Relaxed structures from a DFT study of the aqueous cleavage of the Si-O bond of Si(OH)3-OSiH3 (a cluster model of SiO2) by F⁻; 4 further explicit waters

They can include metastable forms and fragments. Learned potentials proposed many of the starting structures.

The reactants' complex (1 F, 14 H, 8 O and 2 Si atoms, charge -1, singlet), relaxed in B3LYP-D4 in a continuum of water:
25
pbc="F F F"
O -0.61 1.82 0.599
Si 0.705 0.898 0.285
O 0.816 -0.403 1.257
O 0.653 0.459 -1.295
O 2.012 1.832 0.541
Si 2.875 2.724 1.62
F -1.269 -1.851 1.303
O 1.381 -2.044 -1.905
O -2.752 0.128 0.586
O -1.145 -2.722 -1.173
O -2.027 -0.165 -2.118
H -1.472 1.335 0.625
H 0.012 -1.015 1.302
H 1.024 -0.437 -1.531
H 4.129 3.152 0.959
H 3.194 1.91 2.819
H 2.095 3.917 2.031
H 2.026 -2.42 -1.287
H 0.5 -2.407 -1.617
H -3.552 0.244 1.119
H -2.282 -0.684 0.939
H -1.191 -2.465 -0.213
H -1.541 -1.946 -1.626
H -2.469 -0.011 -1.256
H -1.113 0.151 -1.961

The products' complex (1 F, 14 H, 8 O and 2 Si atoms, charge -1, singlet), relaxed in B3LYP-D4 in a continuum of water:
25
pbc="F F F"
O -1.982 -0.102 0.215
Si -1.631 -1.636 0.567
O -0.542 -2.285 -0.459
O -1.192 -1.897 2.107
O -0.229 1.285 -1.006
Si -0.498 2.799 -1.509
F -3.004 -2.48 0.426
O 0.016 -0.8 -2.579
O 0.554 -0.121 3.062
O 2.183 -2.011 0.367
O 1.643 0.713 0.727
H -1.291 0.485 -0.274
H -0.351 -1.798 -1.316
H -0.542 -1.251 2.506
H -0.386 2.93 -2.994
H 0.478 3.766 -0.921
H -1.861 3.286 -1.137
H 0.946 -0.915 -2.827
H -0.018 0.062 -2.058
H 0.964 0.268 2.245
H 0.098 0.616 3.495
H 2.107 -1.039 0.487
H 1.276 -2.268 0.11
H 0.947 0.982 0.045
H 2.315 1.41 0.72

An intermediate (1 F, 14 H, 8 O and 2 Si atoms, charge -1, singlet), relaxed in B3LYP-D4 in a continuum of water:
25
pbc="F F F"
O 0.082 -0.616 -1.775
Si 1.338 -0.078 -0.788
O 1.113 1.335 0.118
O 2.826 -0.86 -0.759
O 0.785 -1.04 0.57
Si 1.551 -1.552 1.92
F 1.875 0.894 -2.131
O -1.767 1.29 -2.455
O -0.997 1.659 1.789
O -2.943 0.719 0.034
O -1.818 -1.844 0.115
H -0.547 -1.214 -1.332
H 1.325 2.143 -0.371
H 3.446 -0.524 -1.422
H 0.521 -1.831 2.954
H 2.317 -2.805 1.688
H 2.487 -0.528 2.455
H -1.337 2.158 -2.479
H -1.034 0.647 -2.294
H -0.898 1.035 2.523
H -0.198 1.516 1.22
H -2.589 0.993 -0.843
H -2.302 1.092 0.683
H -2.302 -0.984 0.101
H -0.936 -1.608 0.476
